Relaxed surfaces of KSe30Sc20 (P2/m)

Miller indices refer to the conventional cell with roughly a = 6.7 Å, b = 11.6 Å, c = 17.6 Å, beta = 97.2°. A slab's termination, or an adsorbate's site, needn't be the most stable one. Unless it was free, the lattice is the bulk crystal's, which may come from another functional.

A (001) slab (2 K, 40 Sc and 60 Se atoms), relaxed in r2SCAN:
102
Lattice="11.6298 0 0 0 13.3549 0 0 0 33.0009" pbc="T T F"
K 0 13.345 7.992
Se 0 2.206 10.305
Se 3.872 2.192 10.265
Se 7.757 2.192 10.265
Se 1.931 5.542 10.257
Se 5.815 5.536 10.288
Se 9.699 5.542 10.257
Se 0 8.896 10.296
Se 3.883 8.882 10.259
Se 7.746 8.882 10.259
Se 1.934 12.217 10.282
Se 5.815 12.216 10.291
Se 9.696 12.217 10.282
Sc 5.815 1.096 11.634
Sc 3.865 4.434 11.62
Sc 7.765 4.434 11.62
Sc 0 4.471 11.638
Sc 1.955 7.768 11.619
Sc 5.815 7.767 11.626
Sc 9.674 7.768 11.619
Sc 3.89 11.087 11.636
Sc 7.739 11.087 11.636
Sc 1.968 1.106 11.671
Sc 9.662 1.106 11.671
Sc 0 11.089 11.687
Se 1.988 3.342 13.371
Se 5.815 3.279 13.374
Se 9.642 3.342 13.371
Se 0 6.627 13.378
Se 3.822 6.678 13.37
Se 7.807 6.678 13.37
Se 1.994 10.018 13.373
Se 5.815 9.956 13.376
Se 9.636 10.018 13.373
Se 0 13.302 13.386
Se 3.83 13.35 13.376
Se 7.8 13.35 13.376
Sc 3.906 2.207 14.961
Sc 7.724 2.207 14.961
Sc 1.913 5.546 14.961
Sc 9.717 5.546 14.961
Sc 3.904 8.875 14.964
Sc 7.726 8.875 14.964
Sc 1.914 12.219 14.968
Sc 9.716 12.219 14.968
Se 2.017 1.089 16.5
Se 5.815 1.091 16.501
Se 9.613 1.089 16.5
Se 0 4.427 16.5
Se 3.796 4.427 16.5
Se 7.834 4.427 16.5
Se 2.017 7.764 16.501
Se 5.815 7.762 16.5
Se 9.613 7.764 16.501
Se 0 11.104 16.5
Se 3.803 11.104 16.5
Se 7.827 11.104 16.5
Sc 1.913 3.307 18.04
Sc 9.717 3.307 18.04
Sc 3.906 6.647 18.04
Sc 7.724 6.647 18.04
Sc 1.914 9.989 18.033
Sc 9.716 9.989 18.033
Sc 3.904 13.333 18.036
Sc 7.726 13.333 18.036
Se 0 2.226 19.623
Se 3.822 2.175 19.631
Se 7.807 2.175 19.631
Se 1.988 5.512 19.63
Se 9.642 5.512 19.63
Se 5.815 5.574 19.627
Se 0 8.906 19.615
Se 3.83 8.858 19.625
Se 7.8 8.858 19.625
Se 1.994 12.19 19.628
Se 9.636 12.19 19.628
Se 5.815 12.252 19.625
Sc 1.968 7.747 21.33
Sc 9.662 7.747 21.33
Sc 0 11.119 21.314
Sc 1.955 1.085 21.382
Sc 5.815 1.087 21.375
Sc 9.674 1.085 21.382
Sc 0 4.382 21.363
Sc 3.865 4.419 21.381
Sc 7.765 4.419 21.381
Sc 5.815 7.757 21.367
Sc 3.89 11.121 21.365
Sc 7.739 11.121 21.365
Se 1.931 3.311 22.743
Se 5.815 3.317 22.713
Se 9.699 3.311 22.743
Se 0 6.647 22.696
Se 3.872 6.661 22.736
Se 7.757 6.661 22.736
Se 1.934 9.991 22.719
Se 5.815 9.993 22.71
Se 9.696 9.991 22.719
Se 0 13.312 22.705
Se 3.883 13.326 22.742
Se 7.746 13.326 22.742
K 0 8.863 25.009

A (133) slab (4 K, 80 Sc and 120 Se atoms), relaxed in r2SCAN with the first 102 atoms held:
204
Lattice="21.0754 0 0 4.3495 22.7515 0 0 0 24.8762" pbc="T T F"
Se 11.654 3.685 10.605
Se 12.401 7.458 10.623
Se 13.142 11.246 10.622
Se 13.846 15.04 10.606
Se 14.593 18.83 10.62
Se 15.31 22.633 10.61
Se 7.231 0.622 10.802
Sc 9.569 2.099 10.843
Sc 10.293 5.908 10.812
Se 8.648 8.143 10.81
Sc 11.051 9.706 10.801
Se 9.409 12.005 10.803
Sc 11.788 13.464 10.822
Sc 12.51 17.263 10.832
Se 10.833 19.509 10.812
Sc 13.231 21.043 10.831
Sc 5.645 2.827 10.934
Se 7.9 4.377 10.881
Sc 6.393 6.643 10.898
Sc 7.819 14.21 10.929
Se 10.076 15.749 10.874
Sc 8.574 18.017 10.894
Se 3.431 1.293 11.026
K 13.968 1.293 11.026
Se 4.198 5.116 10.97
Se 5.605 12.669 11.026
Se 6.374 16.493 10.968
Se 4.837 8.845 11.083
Sc 3.392 11.128 11.122
Se 7.013 20.222 11.082
Sc 5.566 22.511 11.118
Sc 18.368 0.487 11.209
Se 20.705 1.965 11.25
Sc 19.055 4.295 11.22
Se 21.453 5.829 11.239
Sc 2.637 7.321 11.157
Sc 19.776 8.075 11.22
Se 22.21 9.589 11.177
Sc 20.498 11.874 11.23
Se 22.878 13.333 11.249
Se 23.638 17.195 11.241
Sc 4.818 18.695 11.153
Sc 21.993 19.43 11.24
Se 24.386 20.961 11.171
Sc 21.235 15.632 11.251
Se 16.976 2.705 11.441
Se 17.693 6.508 11.431
Se 18.441 10.298 11.445
Se 19.145 14.093 11.429
Se 19.885 17.88 11.428
Se 20.632 21.653 11.447
Se 9.554 2.09 13.445
Se 10.272 5.893 13.435
Se 10.965 9.696 13.429
Se 11.712 13.47 13.448
Se 12.452 17.257 13.447
Se 13.156 21.052 13.431
Se 5.794 2.768 13.637
Se 6.542 6.633 13.627
Sc 9.604 11.919 13.636
Se 7.959 14.154 13.635
Sc 10.362 15.718 13.625
Se 8.719 18.016 13.627
Sc 11.099 19.476 13.646
Sc 7.471 0.523 13.657
Sc 3.536 1.277 13.719
Sc 8.192 4.303 13.656
Sc 8.88 8.11 13.667
Se 7.211 10.389 13.705
Sc 5.704 12.654 13.723
Se 9.387 21.76 13.699
Sc 4.956 8.839 13.758
Se 3.509 11.127 13.795
Sc 7.13 20.221 13.754
Se 5.685 22.504 13.793
Se 1.974 3.481 13.906
Sc 21.602 5.77 13.943
Se 2.741 7.304 13.85
K 13.279 7.304 13.85
Se 4.148 14.856 13.908
Sc 23.778 17.139 13.947
Se 4.916 18.68 13.85
Sc 20.854 1.954 13.978
Se 19.347 4.22 13.996
Sc 17.678 6.499 14.033
Sc 18.366 10.306 14.045
Sc 23.023 13.332 13.982
Sc 19.087 14.086 14.044
Se 21.521 15.6 14.002
Se 18.599 0.455 14.066
Sc 16.954 2.69 14.065
Se 20.016 7.976 14.074
Se 20.764 11.841 14.064
Sc 19.809 17.885 14.055
Se 22.188 19.345 14.073
Sc 20.546 21.643 14.076
Se 14.846 1.139 14.253
Se 15.593 4.913 14.272
Se 16.286 8.716 14.266
Se 17.004 12.519 14.256
Se 17.751 16.309 14.27
Se 18.455 20.104 14.254
Se 13.826 9.153 6.886
Se 16.238 20.461 7.149
Se 13.43 5.242 7.208
Se 14.94 12.933 7.264
Se 15.662 16.668 7.324
Se 12.937 1.498 7.627
Se 7.094 10.63 7.631
Se 9.289 22.007 7.633
Sc 12.369 7.384 7.947
Se 9.251 2.094 7.952
Se 1.881 3.543 7.956
Sc 11.648 3.667 7.969
Se 9.918 6.086 8.031
Sc 13.142 11.339 7.959
Se 11.385 13.503 8.003
Se 4.039 14.925 7.958
Sc 13.808 15.04 7.976
Se 12.086 17.46 8.002
Sc 14.486 18.789 7.983
Se 12.785 21.125 8.045
Sc 15.358 22.701 7.993
Se 10.59 9.751 8.065
Sc 7.129 0.636 8.208
Se 5.501 2.859 8.232
Sc 8.427 8.207 8.234
Sc 9.296 12.006 8.209
Se 7.662 14.239 8.228
Sc 10.6 19.574 8.236
Se 6.202 6.715 8.263
Se 8.374 18.098 8.261
Sc 3.405 1.211 8.436
Sc 4.124 5.164 8.407
Se 2.508 7.298 8.381
Se 3.277 11.188 8.374
Sc 5.579 12.582 8.434
Sc 6.295 16.535 8.407
K 18.341 18.203 8.381
Se 4.674 18.675 8.372
Se 5.457 22.557 8.368
Se 18.586 0.47 8.531
Se 20.011 8.009 8.54
Se 20.752 11.848 8.536
Se 22.173 19.377 8.538
Sc 20.694 2.054 8.633
Se 19.291 4.23 8.557
Sc 21.381 5.775 8.632
Sc 22.075 9.605 8.592
Sc 22.848 13.413 8.637
Se 21.447 15.615 8.556
Sc 23.565 17.132 8.639
Sc 24.261 20.982 8.586
Sc 5.866 2.823 16.244
Sc 6.553 6.544 16.243
Sc 8.031 14.218 16.237
Sc 8.749 17.936 16.239
Se 7.237 0.588 16.336
Se 7.956 4.368 16.32
Se 8.662 8.127 16.346
Sc 7.336 10.367 16.29
Se 9.424 11.972 16.338
Se 10.15 15.734 16.32
Se 10.845 19.502 16.34
Sc 9.522 21.744 16.284
Sc 2.767 7.387 16.44
Sc 4.942 18.767 16.442
Se 3.664 1.3 16.495
Sc 2.048 3.434 16.469
Se 5.064 8.793 16.508
Se 5.847 12.674 16.504
K 13.256 13.147 16.495
Sc 4.226 14.814 16.469
Se 7.244 20.161 16.502
Sc 18.821 0.391 16.642
Se 21.045 1.883 16.613
Se 21.746 5.739 16.644
Sc 20.997 11.775 16.641
Se 23.223 13.252 16.616
Se 23.935 17.11 16.648
Sc 20.118 7.962 16.669
Sc 22.301 19.343 16.668
Se 17.33 2.512 16.846
Se 18.812 10.224 16.832
Se 21.006 21.598 16.811
Sc 14.879 1.214 16.929
Sc 15.599 4.931 16.907
Se 4.291 5.055 16.921
Se 17.996 6.504 16.924
Sc 16.239 8.649 16.883
Sc 17.111 12.56 16.893
Se 19.511 13.889 16.874
Sc 17.789 16.309 16.9
Se 6.483 16.424 16.918
Se 20.212 17.847 16.873
Sc 18.455 20.011 16.917
Se 14.31 7.1 17.249
Se 22.308 9.343 17.243
Se 24.503 20.719 17.245
Se 15.935 14.681 17.552
Se 16.657 18.417 17.612
Se 13.817 3.356 17.668
Se 15.359 10.888 17.727
Se 17.771 22.196 17.99

A (010) slab (1 K, 20 Sc and 30 Se atoms), relaxed in r2SCAN with the first 26 atoms held:
51
Lattice="6.6775 0 0 2.1758 17.4409 0 0 0 27.1898" pbc="T T F"
Sc 1.102 3.867 11.628
Se 3.341 5.588 11.603
Se 1.088 8.72 11.577
Se 5.512 11.853 11.603
Sc 7.751 13.574 11.628
Se 5.541 2.489 11.665
Sc 5.544 7.184 11.678
Sc 3.309 10.257 11.678
Se 3.312 14.952 11.665
K 0 0 13.595
Se 2.214 2.52 13.595
Sc 4.443 3.887 13.595
Se 6.625 5.602 13.595
Se 4.427 8.72 13.595
Se 2.229 11.838 13.595
Sc 4.41 13.554 13.595
Se 6.64 14.921 13.595
Se 5.541 2.489 15.525
Sc 5.544 7.184 15.512
Sc 3.309 10.257 15.512
Se 3.312 14.952 15.525
Sc 1.102 3.867 15.562
Se 3.341 5.588 15.587
Se 1.088 8.72 15.612
Se 5.512 11.853 15.587
Sc 7.751 13.574 15.562
Se 1.088 8.72 7.862
Se 2.284 2.874 9.493
Se 6.57 14.567 9.493
Sc 2.055 7.289 9.662
Sc 6.798 10.152 9.662
Se 6.595 5.61 9.77
Se 4.427 8.72 9.778
Se 2.258 11.831 9.77
Sc 4.459 3.946 9.94
Sc 4.394 13.495 9.94
Se 6.668 5.65 17.408
Sc 2.337 7.032 17.394
Se 4.427 8.72 17.44
Sc 6.516 10.409 17.394
Se 2.186 11.791 17.408
Se 2.226 2.432 17.454
Se 6.627 15.009 17.454
Sc 4.444 3.87 17.686
Sc 4.409 13.57 17.686
Sc 1.101 3.973 19.123
Sc 7.753 13.468 19.123
Se 3.086 5.657 19.42
Se 5.768 11.784 19.42
Se 5.617 2.9 19.708
Se 3.237 14.541 19.708

A (130) slab (4 K, 80 Sc and 120 Se atoms), relaxed in r2SCAN with the first 79 atoms held:
204
Lattice="17.5761 0 0 -2.4798 23.0304 0 0 0 28.9374" pbc="T T F"
Sc 9.352 4.866 12.105
Sc 8.934 8.732 12.066
Sc 8.108 16.388 12.102
Sc 7.699 20.247 12.059
Se 14.408 1.535 12.371
Se 14.02 5.379 12.372
Se 13.593 9.225 12.369
Se 13.148 13.065 12.38
Se 12.767 16.893 12.383
Se 12.367 20.731 12.375
Sc 3.117 2.259 12.795
Sc 2.704 6.104 12.806
Sc 2.32 9.914 12.815
Sc 1.927 13.768 12.791
Sc 1.493 17.62 12.765
Sc 1.051 21.464 12.794
Se 7.548 6.66 13.035
Se 6.308 18.176 13.033
Se 7.961 2.783 13.101
Se 6.722 14.298 13.101
Se 7.135 10.42 13.169
Se 5.895 21.936 13.167
Sc 12.806 3.306 13.407
Sc 12.392 7.132 13.407
Sc 11.95 10.976 13.436
Sc 11.516 14.828 13.411
Sc 11.123 18.682 13.386
Sc 10.739 22.492 13.396
Se 1.902 0.187 13.829
Se 1.515 4.03 13.831
Se 1.076 7.865 13.827
Se 0.676 11.703 13.818
Se 0.295 15.531 13.822
Se -0.15 19.371 13.833
Sc 6.571 0.699 14.096
Sc 5.744 8.349 14.143
Sc 5.335 12.208 14.099
Sc 4.509 19.864 14.136
Se 10.796 4.991 14.393
Se 10.377 8.905 14.38
Se 9.543 16.514 14.397
Se 9.138 20.428 14.38
Se 11.203 1.178 14.465
Se 9.964 12.698 14.472
K 15.096 17.158 14.774
Se 3.893 10.106 15.082
Se 2.652 21.618 15.076
Se 4.719 2.379 15.168
Se 4.301 6.293 15.155
Se 3.479 13.887 15.168
Se 3.073 17.801 15.151
Sc 9.352 2.936 15.405
Sc 8.108 14.451 15.412
Sc 7.281 22.107 15.448
Sc 8.525 10.585 15.451
Se 14.02 3.42 15.721
Se 13.581 7.254 15.717
Se 13.194 11.098 15.719
Se 12.767 14.944 15.715
Se 12.321 18.784 15.726
Se 11.94 22.612 15.73
Sc 3.147 0.309 16.111
Sc 2.704 4.153 16.141
Sc 2.29 7.978 16.141
Sc 1.101 19.487 16.137
Sc 1.877 11.823 16.152
Sc 1.493 15.633 16.161
Se 7.961 0.865 16.379
Se 7.135 8.502 16.447
Se 6.722 12.379 16.381
Se 5.895 20.017 16.447
Se 7.548 4.625 16.513
Se 6.308 16.139 16.515
Sc 12.776 1.371 16.732
Sc 12.392 5.181 16.742
Sc 11.979 9.026 16.753
Sc 11.566 12.851 16.753
Sc 11.123 16.695 16.783
Sc 10.689 20.548 16.757
Se 11.218 1.156 7.801
Se 3.73 10.092 8.058
Se 2.526 21.625 8.086
Se 11.552 10.947 8.306
Se 11.283 14.831 8.273
Se 4.7 6.348 8.538
Se 3.865 13.988 8.536
Se 3.471 17.847 8.533
Se 5.053 2.5 8.56
Se 13.498 7.454 8.729
Se 12.296 18.665 8.684
Se 14.263 3.543 8.847
Se 12.173 22.614 8.796
Se 7.309 12.594 9.043
Sc 8.772 14.652 8.989
Sc 9.684 2.715 9.09
Sc 9.028 10.696 9.089
Sc 7.502 22.351 9.142
Sc 3.791 0.283 9.506
Sc 2.979 8.17 9.515
Sc 2.597 11.816 9.509
Sc 1.735 19.695 9.524
Sc 3.385 4.267 9.625
Sc 2.184 15.782 9.626
Se 7.753 8.595 9.696
Se 6.838 16.23 9.734
Se 6.481 20.071 9.708
Se 8.137 0.862 9.794
Sc 13.251 1.397 9.811
Se 8.025 4.678 9.763
Sc 12.947 5.32 10.018
Sc 11.329 20.613 10.012
Sc 12.183 9.001 10.118
Sc 11.59 12.909 10.14
Sc 11.461 16.851 10.106
Se 1.979 2.143 10.438
Se 1.553 6.015 10.434
Se 0.762 13.634 10.436
Se 0.355 17.507 10.44
Se 1.128 9.814 10.529
Se -0.113 21.325 10.534
Sc 6.202 6.58 10.588
Sc 5.385 14.077 10.575
Sc 4.953 18.089 10.597
Sc 6.44 2.658 10.704
Se 11.262 3.281 11.041
K 16.729 3.682 11.142
Se 9.555 18.46 11.141
Se 9.22 22.243 11.06
Se 10.789 6.965 11.165
Se 9.865 14.603 11.323
Se 10.203 10.922 11.375
K 16.015 11.424 11.525
Se 3.977 12.067 11.814
Se 3.605 15.882 11.824
Se 5.129 0.573 11.863
Se 4.772 4.44 11.863
Se 4.348 8.189 11.852
Se 3.115 19.707 11.857
Se 1.58 2.054 17.349
Se 1.088 5.906 17.254
Se 0.328 13.577 17.329
Se -0.135 17.427 17.264
Sc 5.84 6.425 17.377
Sc 4.595 17.936 17.384
Sc 6.225 2.575 17.47
Se 0.802 9.761 17.479
Sc 4.987 14.092 17.468
Se -0.432 21.274 17.487
Se 10.779 3.108 17.722
Se 10.258 6.9 17.744
Se 9.886 10.716 17.738
Se 9.5 14.613 17.703
Se 9.038 18.42 17.746
Se 8.682 22.233 17.762
K 14.235 22.949 17.993
Se 4.91 0.424 18.189
Se 4.011 8.126 18.247
Se 3.678 11.923 18.202
Se 2.777 19.641 18.236
Se 4.363 4.351 18.385
Se 3.126 15.853 18.395
Sc 8.879 4.736 18.945
Sc 7.658 16.238 18.946
Sc 8.476 8.728 18.968
Se 12.717 12.978 19.032
Sc 7.207 20.197 18.958
Se 13.623 5.456 19.065
Se 13.094 9.172 19.126
Se 12.284 16.774 19.134
Se 12.014 20.537 19.068
Se 13.695 1.418 19.422
Sc 3.051 2.29 19.525
Sc 2.449 5.944 19.464
Sc 2.388 9.897 19.524
Sc 1.75 13.799 19.513
Sc 1.246 17.476 19.489
Sc 1.203 21.424 19.563
Se 7.424 2.688 19.838
Sc 12.232 3.549 19.839
Se 7.061 6.535 19.81
Se 6.161 14.228 19.842
Se 5.805 18.078 19.817
Sc 11.662 7.158 19.928
Sc 10.213 22.086 19.858
Sc 11.273 10.999 20.04
Sc 10.869 14.589 20.032
Sc 10.443 18.411 19.952
Sc 6.179 0.526 20.421
Se 5.532 21.758 20.446
Se 6.606 10.183 20.482
Sc 4.921 12.115 20.451
Sc 3.922 19.765 20.533
Sc 5.14 8.12 20.557
Se 1.741 3.965 20.842
Se 0.52 15.509 20.856
Se 9.131 16.444 21.048
Se 10.466 4.916 21.065
Se 9.975 8.807 21.05
Se 8.851 20.325 21.083
Se 2.462 11.899 21.35
Se 3.707 0.406 21.363
Se 2.667 7.899 21.353
Se 1.465 19.419 21.369
Se 10.082 12.687 21.497

A (10-2) slab (2 K, 40 Sc and 60 Se atoms), relaxed in r2SCAN with the first 25 atoms held:
102
Lattice="11.6298 0 0 0 20.7161 0 0 0 26.7934" pbc="T T F"
Se 0 4.531 13.157
Se 3.875 4.503 13.195
Se 7.755 4.503 13.195
Sc 5.815 6.246 13.392
Sc 1.967 6.264 13.366
Sc 9.663 6.264 13.366
Se 0 8.349 13.402
Se 3.827 8.311 13.367
Se 7.803 8.311 13.367
Sc 1.917 10.263 13.458
Sc 9.713 10.263 13.458
Se 0 12.16 13.57
Se 3.8 12.16 13.57
Se 7.83 12.16 13.57
Sc 1.917 14.056 13.682
Sc 9.713 14.056 13.682
Se 0 15.971 13.738
Sc 5.815 18.073 13.748
Se 3.827 16.008 13.772
Se 7.803 16.008 13.772
Sc 1.967 18.056 13.773
Sc 9.663 18.056 13.773
Se 3.875 19.817 13.944
Se 7.755 19.817 13.944
Se 0 19.789 13.982
Se 0 5.139 7.552
Se 0 8.863 7.575
Se 0 12.423 7.747
Se 3.684 8.598 7.874
Se 7.945 8.598 7.874
Sc 1.698 6.973 8.096
Sc 9.932 6.973 8.096
Se 3.834 12.422 8.106
Se 7.796 12.422 8.106
Se 3.877 16.06 8.247
Se 7.753 16.06 8.247
Sc 1.973 10.59 8.252
Sc 9.657 10.59 8.252
Se 0 16.077 8.29
Sc 1.927 14.334 8.4
Sc 5.815 14.307 8.404
Sc 9.703 14.334 8.4
Se 5.815 3.125 9.531
Se 1.948 2.772 10.038
Se 9.682 2.772 10.038
Sc 0 4.342 10.387
Sc 3.878 4.293 10.613
Sc 7.752 4.293 10.613
Se 2.037 6.487 10.568
Se 9.593 6.487 10.568
Se 5.815 6.568 10.61
Sc 3.948 8.442 10.575
Sc 7.682 8.442 10.575
Se 5.815 10.357 10.711
Se 1.985 10.344 10.791
Se 9.645 10.344 10.791
K 0 0.233 10.858
Sc 3.913 12.214 10.892
Sc 7.716 12.214 10.892
Sc 3.881 16.291 10.911
Sc 7.749 16.291 10.911
Se 1.984 14.211 10.983
Se 5.815 14.179 11.01
Se 9.646 14.211 10.983
Sc 0 16.291 10.971
Se 1.939 18.014 11.091
Se 5.815 17.988 11.105
Se 9.691 18.014 11.091
Se 1.902 6.324 16.028
Se 5.815 6.273 16.001
Se 9.727 6.324 16.028
Sc 3.91 8.006 16.129
Sc 7.72 8.006 16.129
Se 2.013 10.104 16.143
Se 9.617 10.104 16.143
Se 5.815 10.158 16.088
Sc 0 8.103 16.218
K 0 3.182 16.297
Se 2.041 13.986 16.335
Se 9.589 13.986 16.335
Sc 3.82 15.928 16.332
Sc 7.81 15.928 16.332
Sc 3.896 12.205 16.358
Sc 7.734 12.205 16.358
Se 5.815 17.66 16.54
Se 5.815 14.025 16.63
Se 2.013 17.745 16.578
Se 9.617 17.745 16.578
Sc 0 19.787 16.612
Sc 3.817 19.864 16.576
Sc 7.812 19.864 16.576
Se 1.883 0.653 17.215
Se 9.746 0.653 17.215
Se 5.815 0.324 17.571
Sc 2.256 9.834 18.694
Sc 9.374 9.834 18.694
Sc 5.815 10.021 18.7
Se 4.006 8.054 18.801
Se 7.623 8.054 18.801
Se 0 8.612 18.968
Se 3.845 11.804 19.033
Se 7.785 11.804 19.033

A (10-1) slab (2 K, 40 Sc and 60 Se atoms), relaxed in r2SCAN with the first 40 atoms held:
102
Lattice="11.6298 0 0 0 18.0125 0 0 0 29.3684" pbc="T T F"
Se 1.992 7.913 12.387
Se 5.815 7.933 12.449
Se 9.638 7.913 12.387
Sc 1.967 16.213 12.587
Sc 5.815 16.238 12.568
Sc 9.663 16.213 12.587
Sc 3.904 9.74 13.093
Sc 7.726 9.74 13.093
Se 0 17.794 13.326
Se 3.875 17.833 13.299
Se 7.755 17.833 13.299
Se 2.017 11.509 13.786
Se 5.815 11.509 13.786
Se 9.612 11.509 13.786
Se 0 5.225 14.246
Se 3.875 5.186 14.273
Se 7.755 5.186 14.273
Sc 3.904 13.279 14.479
Sc 7.726 13.279 14.479
Sc 1.967 6.806 14.985
Sc 5.815 6.781 15.004
Sc 9.663 6.806 14.985
Se 5.815 15.086 15.123
Se 1.992 15.106 15.185
Se 9.638 15.106 15.185
Se 3.827 8.751 15.625
Se 7.803 8.751 15.625
Se 0 8.776 15.67
Sc 0 17.028 15.827
Sc 3.883 17.068 15.791
Sc 7.747 17.068 15.791
Sc 1.917 10.577 16.32
Sc 9.713 10.577 16.32
Se 1.93 0.644 16.541
Se 5.815 0.629 16.536
Se 9.7 0.644 16.541
K 0 3.338 17.019
Se 0 12.344 17.019
Se 3.8 12.344 17.019
Se 7.83 12.344 17.019
Se 3.897 3.914 7.395
Se 7.733 3.914 7.395
Se 0 3.999 7.437
Sc 2.023 5.133 8.487
Sc 5.815 5.136 8.473
Sc 9.607 5.133 8.487
Se 1.986 13.513 8.687
Se 9.644 13.513 8.687
Se 3.814 7.143 9.17
Se 7.816 7.143 9.17
Se 0 7.204 9.191
Sc 0 15.074 9.533
Sc 3.593 15.279 9.602
Sc 8.037 15.279 9.602
Se 5.815 16.563 9.757
K 0 1.838 9.965
Sc 2.01 8.783 9.982
Sc 9.62 8.783 9.982
Se 1.822 17.003 10.031
Se 9.808 17.003 10.031
Se 0 10.674 10.291
Se 3.78 10.628 10.586
Se 7.85 10.628 10.586
Se 1.932 4.322 11.025
Se 9.698 4.322 11.025
Se 5.815 4.357 10.994
Sc 1.918 12.317 11.123
Sc 9.712 12.317 11.123
Sc 0 5.918 11.682
Sc 3.891 5.94 11.668
Sc 7.739 5.94 11.668
Se 0 14.182 11.982
Se 3.827 14.249 11.956
Se 7.803 14.249 11.956
Se 1.938 6.179 17.639
Se 5.815 6.184 17.628
Se 9.692 6.179 17.639
Sc 1.921 14.067 17.815
Sc 9.708 14.067 17.815
Sc 0 7.901 18.11
Sc 3.906 7.892 18.081
Sc 7.724 7.892 18.081
Se 3.894 15.8 18.177
Se 7.736 15.8 18.177
Se 0 15.872 18.418
Se 2.003 9.606 18.925
Se 9.626 9.606 18.925
Sc 5.815 17.609 18.99
Sc 1.884 17.764 19.005
Sc 9.745 17.764 19.005
Se 5.815 9.505 19.306
Sc 3.898 11.504 19.436
Sc 7.732 11.504 19.436
Se 0 1.176 19.923
Se 5.815 13.124 20.039
Se 2.202 13.293 20.356
Se 9.428 13.293 20.356
Sc 4.091 15.131 20.829
Sc 7.539 15.131 20.829
Se 3.837 17.888 20.757
Se 7.793 17.888 20.757
Se 5.815 15.318 22.656

A (10-2) slab (2 K, 40 Sc and 60 Se atoms), relaxed in r2SCAN with the first 51 atoms held:
102
Lattice="11.6298 0 0 0 20.7161 0 0 0 24.7922" pbc="T T F"
Se 1.93 6.312 10.617
Se 5.815 6.328 10.617
Se 9.7 6.312 10.617
Sc 0 8.082 10.787
Sc 3.883 8.055 10.834
Sc 7.747 8.055 10.834
Se 1.992 10.108 10.797
Se 5.815 10.146 10.85
Se 9.638 10.108 10.797
Sc 3.904 12.064 10.897
Sc 7.726 12.064 10.897
K 0 3.603 11.004
Se 2.017 13.961 11.004
Se 5.815 13.961 11.004
Se 9.612 13.961 11.004
Sc 3.904 15.859 11.11
Sc 7.726 15.859 11.11
Se 1.992 17.815 11.211
Se 5.815 17.777 11.157
Se 9.638 17.815 11.211
Sc 0 19.841 11.22
Sc 3.883 19.868 11.173
Sc 7.747 19.868 11.173
Se 1.93 0.895 11.39
Se 5.815 0.879 11.39
Se 9.7 0.895 11.39
Se 0 8.134 13.402
Se 3.875 8.106 13.44
Se 7.755 8.106 13.44
Sc 5.815 9.85 13.636
Sc 1.967 9.867 13.611
Sc 9.663 9.867 13.611
Se 3.827 11.915 13.612
Se 7.803 11.915 13.612
Se 0 11.952 13.647
Sc 1.917 13.867 13.703
Sc 9.713 13.867 13.703
Se 0 15.763 13.814
Se 3.8 15.763 13.814
Se 7.83 15.763 13.814
Sc 1.917 17.66 13.926
Sc 9.713 17.66 13.926
Sc 1.967 0.943 14.018
Sc 9.663 0.943 14.018
Sc 5.815 0.961 13.992
Se 0 19.574 13.982
Se 3.827 19.612 14.017
Se 7.803 19.612 14.017
Se 0 2.676 14.227
Se 3.875 2.704 14.189
Se 7.755 2.704 14.189
Se 3.91 4.861 7.242
Se 7.72 4.861 7.242
Se 0 4.853 7.429
Se 0 12.238 7.771
Sc 2.011 6.294 7.973
Sc 5.815 6.333 7.969
Sc 9.618 6.294 7.973
Se 3.808 8.449 8.023
Se 7.821 8.449 8.023
Se 0 8.505 7.979
Se 0 15.987 7.974
Sc 2.01 10.233 8.225
Sc 9.62 10.233 8.225
Se 3.718 12.232 8.229
Se 7.912 12.232 8.229
Sc 1.885 14.033 8.434
Sc 9.744 14.033 8.434
Se 3.793 15.981 8.351
Se 7.837 15.981 8.351
Se 3.878 19.637 8.501
Se 7.751 19.637 8.501
Sc 1.923 17.902 8.607
Sc 5.815 17.877 8.56
Sc 9.707 17.902 8.607
Se 0 19.659 8.557
Sc 3.894 11.82 16.211
Sc 7.736 11.82 16.211
Sc 0 11.862 16.234
Se 1.926 10.071 16.319
Se 5.815 10.068 16.303
Se 9.704 10.071 16.319
Sc 3.923 15.682 16.379
Sc 7.707 15.682 16.379
K 0 6.674 16.479
Se 2.021 13.734 16.476
Se 9.609 13.734 16.476
Se 2.103 17.497 16.601
Se 9.527 17.497 16.601
Sc 3.835 19.467 16.58
Sc 7.795 19.467 16.58
Se 5.815 0.492 16.79
Se 2.029 0.577 16.829
Se 9.601 0.577 16.829
Sc 3.819 2.704 16.825
Sc 7.811 2.704 16.825
Se 5.815 13.735 16.839
Sc 0 2.615 16.862
Se 5.815 17.484 17.052
Se 1.879 4.196 17.492
Se 9.751 4.196 17.492
Se 5.815 3.871 17.835
